Relaxed surfaces of LiGa4Cu3S8 (P-4)

Miller indices refer to the conventional cell with roughly a = 5.4 Å, c = 10.5 Å. A slab's termination, or an adsorbate's site, needn't be the most stable one. Unless it was free, the lattice is the bulk crystal's, which may come from another functional.

A (110) slab (9 Cu, 12 Ga, 3 Li and 24 S atoms), relaxed in r2SCAN with the first 16 atoms held:
48
Lattice="7.5794 0 0 0 10.4976 0 0 0 23.6707" pbc="T T F"
S 3.798 1.35 10.86
Cu 1.895 2.639 10.908
Ga 5.685 2.645 10.908
S 0.003 6.551 10.901
S 3.787 6.551 10.915
Ga 1.895 7.852 10.908
Cu 5.685 7.859 10.908
S 7.571 1.35 10.956
Ga 0 0 12.803
Li 3.79 0 12.803
S 1.901 3.947 12.806
S 5.678 3.947 12.8
Cu 0 5.249 12.803
Ga 3.79 5.249 12.803
S 1.847 9.148 12.795
S 5.733 9.148 12.811
S 0.043 1.418 6.775
S 3.727 6.478 6.806
S 3.81 1.299 7.122
S 7.534 6.505 7.135
Ga 1.838 2.314 7.554
Cu 5.785 2.317 7.574
Ga 5.51 7.388 7.635
Cu 1.946 7.482 7.622
Li 7.553 0.106 8.797
Cu 3.853 5.452 8.842
S 1.981 4.004 9.04
Ga 0.045 5.228 9.01
S 5.661 9.166 9.01
Ga 3.803 10.491 8.994
S 5.687 3.996 9.056
S 1.911 9.198 9.052
S 0.009 1.372 14.637
S 3.78 6.599 14.649
Ga 1.941 2.6 14.689
S 0.063 6.603 14.685
Ga 5.717 7.845 14.71
S 3.851 1.346 14.793
Cu 5.749 2.805 14.854
Cu 1.947 8.053 14.864
Ga 7.451 4.824 16.053
Cu 3.849 4.876 16.074
Ga 3.583 10.018 16.11
Li 7.507 10.443 16.527
S 1.864 3.89 16.563
S 5.546 9.068 16.604
S 5.661 3.902 16.86
S 1.806 9.103 16.874

A (101) slab (9 Cu, 12 Ga, 3 Li and 24 S atoms), relaxed in r2SCAN with the first 16 atoms held:
48
Lattice="5.3594 0 0 0 11.7866 0 0 0 27.8683" pbc="T T F"
S 4.022 1.567 11.843
S 1.368 7.487 11.895
Ga 2.68 5.694 12.439
Ga 0 11.587 12.439
S 1.38 3.896 12.993
S 4.026 9.82 13.038
Ga 2.68 2.12 13.623
Ga 0 8.05 13.641
S 1.337 0.354 14.218
S 3.991 6.305 14.21
Li 0 4.476 14.825
Cu 2.68 10.369 14.825
S 3.98 2.652 15.43
S 1.333 8.599 15.429
Cu 0 0.907 16.012
Cu 2.68 6.826 16.025
S 4.039 3.998 7.115
S 1.347 9.936 7.1
S 1.401 6.36 8.042
S 3.992 0.431 8.167
Ga 5.002 2.397 8.231
Ga 2.375 8.336 8.165
Ga 2.696 4.655 8.779
Ga 0.039 10.561 8.808
S 1.424 2.806 9.501
S 4.099 8.743 9.501
Cu 2.736 0.981 10.01
Li 0.06 6.816 9.983
S 3.963 5.093 10.659
S 1.339 11.046 10.658
Cu 0 3.349 11.217
Cu 2.684 9.261 11.231
S 4.006 10.94 16.612
S 1.379 5.042 16.662
Ga 2.666 3.235 17.208
Ga 5.341 9.18 17.184
S 1.362 1.459 17.813
S 4.057 7.368 17.783
Ga 0.091 5.642 18.481
Ga 2.769 11.528 18.485
S 1.419 9.657 18.928
S 4.081 3.814 18.958
Cu 2.386 7.592 19.224
Li 5.25 1.844 19.708
Cu 2.631 5.033 19.933
Cu 5.232 10.686 19.97
S 1.016 6.296 20.429
S 3.68 0.238 20.464

A (102) slab (9 Cu, 12 Ga, 3 Li and 24 S atoms), relaxed in r2SCAN with the first 16 atoms held:
48
Lattice="5.3594 0 0 0 15.0031 0 0 0 23.5797" pbc="T T F"
S 3.98 1.594 10.823
Li 0 3.516 10.83
S 3.991 5.446 10.829
Ga 0 7.281 10.845
S 4.026 9.151 10.836
Ga 0 11.018 10.83
S 4.022 12.881 10.827
Cu 0 14.759 10.82
Ga 2.68 1.602 12.705
Cu 2.68 5.362 12.715
S 1.333 7.233 12.714
Cu 2.68 9.103 12.705
S 1.337 10.976 12.693
Ga 2.68 12.84 12.69
S 1.38 14.723 12.659
S 1.368 3.475 12.76
S 3.845 9.262 6.808
S 3.846 5.396 6.932
S 4.003 12.942 6.935
S 3.977 1.63 7.09
Li 5.177 7.303 7.151
Cu 4.971 3.6 7.559
Ga 4.896 10.96 7.554
Ga 4.992 14.771 7.72
Ga 2.769 5.486 8.841
Cu 2.837 9.15 8.846
S 1.365 3.601 8.924
Cu 2.741 12.874 8.885
Ga 2.655 1.777 8.956
S 1.376 7.336 9.002
S 1.315 11.037 8.952
S 1.429 14.771 9.008
S 4.116 9.082 14.514
S 3.99 1.597 14.571
S 4.029 5.275 14.564
Ga 5.348 7.082 14.573
S 4.015 12.749 14.558
Ga 0.079 3.404 14.701
Cu 0.11 10.943 14.664
Li 0.091 14.76 14.794
Ga 2.327 9.075 15.822
Cu 2.291 5.24 15.952
Cu 2.275 1.531 16.061
Ga 2.348 12.871 16.065
S 1.307 7.209 16.443
S 1.209 3.421 16.599
S 1.354 10.913 16.618
S 1.416 14.639 16.813

A (111) slab (9 Cu, 12 Ga, 3 Li and 24 S atoms), relaxed in r2SCAN with the first 20 atoms held:
48
Lattice="7.5794 0 0 3.7897 11.1607 0 0 0 24.4155" pbc="T T F"
Cu 5.685 10.425 10.214
Ga 9.474 10.432 10.216
S 5.636 6.034 10.635
S 9.522 6.028 10.65
Ga 3.79 7.3 11.101
Li 7.579 7.3 11.101
S 3.787 2.942 11.549
S 7.582 2.947 11.536
Ga 1.895 4.169 11.985
Cu 5.685 4.175 11.987
S 5.691 11.012 12.444
S 9.468 11.014 12.438
Ga 3.79 1.077 12.883
Cu 7.579 1.077 12.883
S 3.798 7.943 13.296
S 7.571 7.91 13.386
Ga 5.685 9.145 13.781
Cu 9.474 9.139 13.779
S 1.847 4.747 14.199
S 5.733 4.741 14.215
S 9.56 7.184 6.942
S 5.789 7.141 7.112
Li 3.85 8.434 7.571
Ga 7.74 7.872 7.845
S 3.744 4.084 7.91
S 7.566 4.147 8.012
Cu 1.942 5.36 8.319
Ga 5.6 5.25 8.419
S 1.865 1.046 8.812
S 5.687 1.094 8.877
Cu 3.705 2.265 9.228
Ga 7.629 2.273 9.282
S 7.592 9.22 9.687
S 3.787 9.206 9.83
Ga 7.581 6.019 14.685
Li 3.802 6.018 14.863
Cu 1.868 2.69 14.999
Ga 5.885 2.672 14.957
S 3.856 1.642 15.146
S 7.659 1.453 15.231
Cu 7.691 10.659 15.874
S 5.71 9.717 15.984
S 9.644 9.711 16.058
Cu 5.632 7.632 16.792
Ga 9.572 7.635 16.819
S 7.608 6.509 16.906
S 3.79 6.5 17.229
Ga 3.92 10.967 17.343

A (110) slab (18 Cu, 24 Ga, 6 Li and 48 S atoms), relaxed in r2SCAN:
96
Lattice="7.5794 0 0 0 20.9952 0 0 0 25.6055" pbc="T T F"
S 0.04 1.507 6.76
S 3.739 6.594 6.758
S 3.827 1.332 7.092
S 0.007 6.578 7.142
Ga 1.872 2.295 7.548
Cu 5.767 2.368 7.56
Ga 5.55 7.374 7.638
Cu 1.978 7.548 7.663
Li 7.496 20.932 8.642
Cu 3.888 5.536 8.794
S 5.824 9.321 8.843
S 1.919 14.378 8.778
S 5.662 19.517 8.768
Ga 3.929 20.832 8.884
S 2.014 4.081 8.99
S 5.687 4.065 9.03
Ga 0.063 5.238 9.006
Li 0.187 10.853 9.026
S 1.954 19.666 8.959
S 1.973 9.24 9.107
S 5.734 14.41 9.1
Ga 0.156 15.378 9.578
Cu 3.72 15.386 9.57
Ga 3.945 10.094 9.725
S 3.808 1.362 10.737
Cu 5.684 18.509 10.748
S 0.003 1.39 10.798
Cu 1.922 2.658 10.81
Cu 5.618 8.069 10.85
Cu 1.828 13.362 10.824
Ga 1.944 18.442 10.805
Ga 5.66 2.639 10.861
S 7.489 6.61 10.897
S 3.736 6.688 10.86
S 3.74 11.93 10.942
S 0.012 17.15 10.928
Ga 1.77 7.897 11.037
Ga 5.669 13.215 11.023
S 3.83 17.119 10.983
S 7.557 11.932 11.086
Li 3.815 0.077 12.647
Ga 0.022 0.075 12.65
S 1.91 4.016 12.695
Ga 3.811 5.328 12.749
S 5.761 19.704 12.725
S 5.664 3.981 12.754
Cu 7.566 5.304 12.809
S 5.715 9.226 12.838
Cu 0.013 15.802 12.797
S 1.864 19.724 12.768
S 1.819 9.207 12.88
S 1.916 14.479 12.852
S 5.669 14.513 12.911
Ga 3.769 15.826 12.856
Li 3.765 10.575 12.958
Ga 7.557 10.572 12.955
S 0.023 1.434 14.52
Ga 1.911 2.718 14.582
S 3.749 6.622 14.622
Ga 5.809 18.394 14.569
S 3.84 1.432 14.664
S 7.567 6.652 14.677
Ga 1.92 13.136 14.744
S 0.091 17.108 14.709
S 3.844 17.186 14.745
Cu 5.751 2.865 14.781
Ga 5.636 7.944 14.801
S 7.577 11.887 14.807
Cu 5.657 13.155 14.795
Cu 1.962 18.567 14.756
Cu 1.896 8.011 14.858
S 3.772 11.859 14.869
Ga 3.634 20.592 15.881
Cu 3.859 4.888 16.036
Ga 7.424 4.881 16.027
S 1.846 3.913 16.505
S 5.607 19.737 16.499
Li 7.392 0.356 16.579
S 5.625 9.169 16.646
S 1.892 14.563 16.576
S 5.565 14.579 16.615
Ga 7.516 15.735 16.599
Ga 3.65 10.334 16.721
S 5.66 3.881 16.827
S 1.917 9.02 16.838
Cu 3.691 16.034 16.811
S 1.755 19.819 16.762
Li 0.083 10.435 16.964
Cu 5.601 18.046 17.942
Cu 1.812 12.865 18.046
Ga 2.029 17.872 17.968
Ga 5.708 12.793 18.057
S 3.753 11.829 18.513
S 7.572 17.076 18.464
S 7.539 12.005 18.845
S 3.84 17.092 18.847
